Relaxed structures from a DFT study of these cases:
- C in place of one Si atom in the top plane of the Si-terminated C54-TiSi2(111) surface; axes a < b < c
- C in place of one Si atom 0.6 Å below the Si-terminated C54-TiSi2(111) surface; axes a < b < c
- C in place of one Si atom 3.1 Å below the Si-terminated C54-TiSi2(111) surface; axes a < b < c
- C in place of one Si atom 4.4 Å below the Si-terminated C54-TiSi2(111) surface; axes a < b < c

They can include metastable forms, forms that only their symmetry keeps from distorting, and reference structures, such as a clean host or a free molecule. Many lattices were held, and may come from another functional. Learned potentials proposed many of the starting structures, and made any amorphous part.

A slab (1 C, 35 Si and 18 Ti atoms), relaxed in rev-vdW-DF2 with the first 15 atoms held:
54
Lattice="7.6399 0 0 -3.5942 8.9087 0 0 0 24.4" pbc="T T F"
Si 1.923 2.756 5.5
Si -1.822 5.725 5.5
Si 2.073 8.695 5.5
Si 4.988 2.775 6.434
Si 1.243 5.744 6.434
Si -2.502 8.714 6.434
Ti 3.425 0.784 6.756
Ti -0.319 3.754 6.756
Ti 3.576 6.724 6.756
Ti 6.49 0.804 7.689
Ti 2.746 3.773 7.689
Ti -0.999 6.743 7.689
Si 1.183 1.783 8.011
Si 5.079 4.752 8.011
Si 1.334 7.722 8.011
Si 4.264 1.832 8.926
Si 0.514 4.804 8.924
Si 4.41 7.772 8.928
Si -1.096 2.86 9.217
Si 2.796 5.828 9.219
Si -0.95 8.805 9.201
Si 1.949 2.855 10.143
Si -1.789 5.802 10.126
Si 2.101 8.797 10.137
Ti 0.391 0.871 10.51
Ti 4.284 3.827 10.513
Ti 0.539 6.807 10.509
Ti 3.434 0.917 11.42
Ti -0.298 3.883 11.433
Ti 3.572 6.851 11.433
Si -1.722 7.759 11.629
Si 5.793 1.837 11.719
Si 2.038 4.808 11.72
Si 1.257 1.934 12.719
Si 5.142 4.886 12.693
Si 1.375 7.887 12.697
Si 3.527 2.949 13.035
Si -0.221 5.939 13.033
Si 3.673 8.895 13.02
Si -0.985 8.852 13.634
Si -1.063 2.997 13.722
Si 2.817 5.925 13.73
Ti 5.002 0.994 14.348
Ti -2.51 6.87 14.302
Ti 1.296 3.942 14.401
Ti 4.431 4.083 15.147
Ti 0.689 1.001 15.154
Ti 0.522 7.249 15.195
C 3.066 0.322 15.41
Si 2.993 8.139 15.493
Si -0.894 5.19 15.551
Si 2.961 2.168 15.652
Si -0.971 2.809 16.062
Si 2.754 5.835 16.077

A slab (1 C, 35 Si and 18 Ti atoms), relaxed in rev-vdW-DF2 with the first 15 atoms held:
54
Lattice="7.6399 0 0 -3.5942 8.9087 0 0 0 24.4" pbc="T T F"
Si 1.923 2.756 5.5
Si -1.822 5.725 5.5
Si 2.073 8.695 5.5
Si 4.988 2.775 6.434
Si 1.243 5.744 6.434
Si -2.502 8.714 6.434
Ti 3.425 0.784 6.756
Ti -0.319 3.754 6.756
Ti 3.576 6.724 6.756
Ti 6.49 0.804 7.689
Ti 2.746 3.773 7.689
Ti -0.999 6.743 7.689
Si 1.183 1.783 8.011
Si 5.079 4.752 8.011
Si 1.334 7.722 8.011
Si 4.259 1.835 8.93
Si 0.515 4.794 8.925
Si 4.408 7.773 8.925
Si -1.1 2.86 9.22
Si 2.79 5.829 9.211
Si -0.951 8.8 9.215
Si 1.948 2.856 10.137
Si -1.799 5.826 10.14
Si 2.095 8.801 10.123
Ti 0.392 0.865 10.512
Ti 4.291 3.836 10.519
Ti 0.528 6.802 10.49
Ti 3.427 0.92 11.423
Ti -0.312 3.884 11.436
Ti 3.591 6.85 11.414
Si 5.799 1.825 11.726
Si 2.036 4.811 11.707
Si -1.711 7.789 11.716
Si 1.38 7.851 12.627
Si 1.233 1.907 12.728
Si 5.155 4.936 12.716
Si 3.52 2.95 13.026
Si -0.191 5.922 13.038
Si 3.625 8.848 12.991
Si -1.084 2.98 13.734
Si 2.833 5.892 13.706
Si -0.878 8.904 13.724
Ti 1.277 3.953 14.34
Ti 5.127 0.922 14.39
Ti -2.578 7.006 14.398
C 3.126 8.495 14.936
Ti 4.47 4.095 15.144
Ti 0.94 7.12 15.108
Ti 0.495 1.017 15.185
Si 2.87 2.223 15.54
Si -0.841 5.324 15.535
Si -0.91 2.994 16.08
Si 2.899 5.839 16.051
Si -0.838 8.77 16.071

A slab (1 C, 35 Si and 18 Ti atoms), relaxed in rev-vdW-DF2 with the first 15 atoms held:
54
Lattice="7.6399 0 0 -3.5942 8.9087 0 0 0 24.4" pbc="T T F"
Si 1.923 2.756 5.5
Si -1.822 5.725 5.5
Si 2.073 8.695 5.5
Si 4.988 2.775 6.434
Si 1.243 5.744 6.434
Si -2.502 8.714 6.434
Ti 3.425 0.784 6.756
Ti -0.319 3.754 6.756
Ti 3.576 6.724 6.756
Ti 6.49 0.804 7.689
Ti 2.746 3.773 7.689
Ti -0.999 6.743 7.689
Si 1.183 1.783 8.011
Si 5.079 4.752 8.011
Si 1.334 7.722 8.011
Si 4.255 1.834 8.922
Si 0.517 4.794 8.928
Si 4.411 7.766 8.928
Si -1.101 2.862 9.208
Si 2.789 5.827 9.22
Si -0.954 8.805 9.206
Si -1.795 5.822 10.14
Si 2.104 8.78 10.14
Si 1.935 2.865 10.151
Ti 0.388 0.865 10.503
Ti 4.275 3.834 10.502
Ti 0.539 6.803 10.5
Ti 3.43 0.916 11.418
Ti -0.313 3.879 11.428
Ti 3.596 6.824 11.446
Si 5.78 1.836 11.677
Si -1.702 7.78 11.7
Si 2.029 4.836 11.751
Si 1.207 1.902 12.707
Si 5.139 4.879 12.692
Si 1.403 7.846 12.67
Si 3.674 8.869 12.935
Si 3.479 2.951 12.998
Si -0.207 5.924 13.023
Si -1.107 2.954 13.702
Si -0.863 8.891 13.731
Si 2.839 5.871 13.871
Ti -2.39 6.919 14.237
Ti 5.008 0.995 14.34
Ti 1.215 3.912 14.3
Ti 4.364 4.073 15.137
Ti 0.241 0.782 15.222
Ti 0.838 7.144 15.161
C 2.515 8.551 15.41
Si 2.72 2.12 15.48
Si -0.844 5.206 15.5
Si -1.029 2.901 16.042
Si 3.361 7.028 16.026
Si -1.051 8.659 16.081

A slab (1 C, 35 Si and 18 Ti atoms), relaxed in rev-vdW-DF2 with the first 15 atoms held:
54
Lattice="7.6399 0 0 -3.5942 8.9087 0 0 0 24.4" pbc="T T F"
Si 1.923 2.756 5.5
Si -1.822 5.725 5.5
Si 2.073 8.695 5.5
Si 4.988 2.775 6.434
Si 1.243 5.744 6.434
Si -2.502 8.714 6.434
Ti 3.425 0.784 6.756
Ti -0.319 3.754 6.756
Ti 3.576 6.724 6.756
Ti 6.49 0.804 7.689
Ti 2.746 3.773 7.689
Ti -0.999 6.743 7.689
Si 1.183 1.783 8.011
Si 5.079 4.752 8.011
Si 1.334 7.722 8.011
Si 4.263 1.823 8.915
Si 0.513 4.8 8.921
Si 4.405 7.765 8.924
Si -1.115 2.856 9.207
Si 2.801 5.829 9.235
Si -0.958 8.797 9.213
Si 1.952 2.86 10.139
Si -1.822 5.828 10.152
Si 2.13 8.772 10.164
Ti 0.397 0.879 10.465
Ti 4.29 3.813 10.514
Ti 0.511 6.801 10.489
Ti 3.448 0.918 11.415
Ti -0.335 3.868 11.414
Ti 3.547 6.879 11.497
Si 5.805 1.783 11.722
Si 2.003 4.835 11.695
Si -1.778 7.831 11.718
Si 1.259 7.915 12.604
Si 1.229 1.911 12.701
Si 5.125 4.876 12.695
Si 3.486 2.922 13.012
Si -0.247 5.899 12.971
Si 2.598 0.01 13.721
Si -1.044 2.827 13.711
C 2.836 7.691 13.656
Si 2.835 5.735 13.777
Ti -2.557 6.916 14.287
Ti 4.976 0.93 14.379
Ti 1.216 3.927 14.371
Ti 0.485 1.042 15.053
Ti 4.382 4.021 15.149
Ti 0.691 6.979 15.06
Si 2.796 2.102 15.484
Si -0.968 5.162 15.475
Si 2.968 8.066 15.582
Si -1.041 2.829 16.069
Si -0.949 8.658 16.066
Si 2.736 5.651 16.182

A slab (1 C, 35 Si and 18 Ti atoms), relaxed in rev-vdW-DF2 with the first 15 atoms held:
54
Lattice="7.6399 0 0 -3.5942 8.9087 0 0 0 24.4" pbc="T T F"
Si 1.923 2.756 5.5
Si -1.822 5.725 5.5
Si 2.073 8.695 5.5
Si 4.988 2.775 6.434
Si 1.243 5.744 6.434
Si -2.502 8.714 6.434
Ti 3.425 0.784 6.756
Ti -0.319 3.754 6.756
Ti 3.576 6.724 6.756
Ti 6.49 0.804 7.689
Ti 2.746 3.773 7.689
Ti -0.999 6.743 7.689
Si 1.183 1.783 8.011
Si 5.079 4.752 8.011
Si 1.334 7.722 8.011
Si 4.266 1.821 8.914
Si 0.52 4.81 8.922
Si 4.408 7.767 8.924
Si -1.114 2.864 9.2
Si 2.804 5.843 9.235
Si -0.951 8.797 9.207
Si 1.944 2.847 10.131
Si -1.806 5.82 10.136
Si 2.118 8.776 10.163
Ti 0.392 0.859 10.479
Ti 4.276 3.822 10.498
Ti 0.531 6.804 10.52
Ti 3.457 0.895 11.406
Ti -0.332 3.873 11.414
Ti 3.571 6.899 11.514
Si 5.787 1.818 11.688
Si 2.012 4.82 11.673
Si -1.719 7.789 11.681
Si 1.262 1.936 12.637
Si 5.106 4.873 12.687
Si 1.434 7.885 12.711
Si 3.476 2.917 12.966
Si -0.261 5.894 12.983
C 3.255 8.362 13.427
Si -1.135 2.93 13.689
Si -0.949 8.857 13.714
Si 2.797 5.743 13.767
Ti -2.615 6.93 14.218
Ti 4.974 0.916 14.329
Ti 1.171 3.883 14.342
Ti 0.299 0.835 14.787
Ti 4.29 3.876 15.152
Ti 0.498 6.884 15.169
Si 2.647 1.969 15.403
Si -1.082 4.996 15.451
Si 2.806 7.92 15.476
Si 6.513 2.609 16.011
Si 2.624 5.579 16.116
Si -1.212 8.562 16.055

A slab (1 C, 35 Si and 18 Ti atoms), relaxed in rev-vdW-DF2 with the first 15 atoms held:
54
Lattice="7.6399 0 0 -3.5942 8.9087 0 0 0 24.4" pbc="T T F"
Si 1.923 2.756 5.5
Si -1.822 5.725 5.5
Si 2.073 8.695 5.5
Si 4.988 2.775 6.434
Si 1.243 5.744 6.434
Si -2.502 8.714 6.434
Ti 3.425 0.784 6.756
Ti -0.319 3.754 6.756
Ti 3.576 6.724 6.756
Ti 6.49 0.804 7.689
Ti 2.746 3.773 7.689
Ti -0.999 6.743 7.689
Si 1.183 1.783 8.011
Si 5.079 4.752 8.011
Si 1.334 7.722 8.011
Si 4.261 1.848 8.917
Si 0.337 4.797 8.867
Si -3.159 7.846 8.891
Si 2.918 5.97 9.138
Si -1.107 2.833 9.235
Si -0.901 8.801 9.231
Si -1.796 5.83 10.144
Si 1.96 2.785 10.166
C 1.817 4.73 10.171
Si 2.087 8.795 10.152
Ti 0.382 0.877 10.514
Ti 4.229 3.875 10.459
Ti 0.57 6.744 10.503
Ti 3.438 0.945 11.437
Ti -0.24 3.92 11.383
Ti 3.591 6.832 11.423
Si 5.784 1.886 11.707
Si -1.696 7.777 11.711
Si 1.223 1.982 12.706
Si 5.121 4.891 12.667
Si 1.414 7.812 12.707
Si 3.442 3.035 12.964
Si -0.134 5.862 13.003
Si 3.665 8.884 12.957
Si 2.785 5.672 13.538
Si -1.056 2.98 13.736
Si -0.924 8.893 13.75
Ti 5.001 0.995 14.296
Ti -2.514 6.895 14.321
Ti 1.248 3.894 14.509
Ti 0.468 1.041 15.129
Ti 4.375 3.956 15.142
Ti 0.604 6.977 15.163
Si 2.92 8.069 15.41
Si 2.8 2.051 15.48
Si -0.99 5.076 15.457
Si 2.815 5.771 15.941
Si 6.493 2.726 16.101
Si -1.057 8.629 16.109

A slab (1 C, 35 Si and 18 Ti atoms), relaxed in rev-vdW-DF2 with the first 15 atoms held:
54
Lattice="7.6399 0 0 -3.5942 8.9087 0 0 0 24.4" pbc="T T F"
Si 1.923 2.756 5.5
Si -1.822 5.725 5.5
Si 2.073 8.695 5.5
Si 4.988 2.775 6.434
Si 1.243 5.744 6.434
Si -2.502 8.714 6.434
Ti 3.425 0.784 6.756
Ti -0.319 3.754 6.756
Ti 3.576 6.724 6.756
Ti 6.49 0.804 7.689
Ti 2.746 3.773 7.689
Ti -0.999 6.743 7.689
Si 1.183 1.783 8.011
Si 5.079 4.752 8.011
Si 1.334 7.722 8.011
Si 4.249 1.846 8.943
Si 4.383 7.743 8.933
Si 0.539 4.784 8.954
Si -1.094 2.841 9.205
Si -0.985 8.814 9.181
Si 2.77 5.784 9.284
Si 1.906 2.894 10.144
Si -1.767 5.831 10.119
Si 2.108 8.804 10.117
Ti 0.388 0.836 10.502
Ti 0.535 6.851 10.45
Ti 4.275 3.881 10.614
Ti 3.425 0.873 11.377
Ti -0.305 3.876 11.386
Ti 3.63 6.773 11.466
Si 5.77 1.848 11.708
Si -1.71 7.774 11.717
C 3.697 4.643 12.621
Si 1.427 7.924 12.636
Si 1.153 1.966 12.665
Si 5.544 5.142 12.757
Si 3.35 2.803 12.941
Si 0.352 5.793 12.865
Si 3.701 8.86 13.008
Si -1.097 2.983 13.713
Si 2.846 5.993 13.733
Si -0.873 8.882 13.716
Ti 5.012 1.002 14.326
Ti 1.23 3.889 14.482
Ti -2.458 7.069 14.523
Ti 4.336 4.068 14.91
Ti 0.651 6.99 15.103
Ti 0.484 1.084 15.155
Si -0.974 5.117 15.38
Si 2.834 2.16 15.534
Si 2.915 8.131 15.538
Si 6.493 2.824 16.076
Si 2.847 5.749 16.07
Si -0.915 8.753 16.076
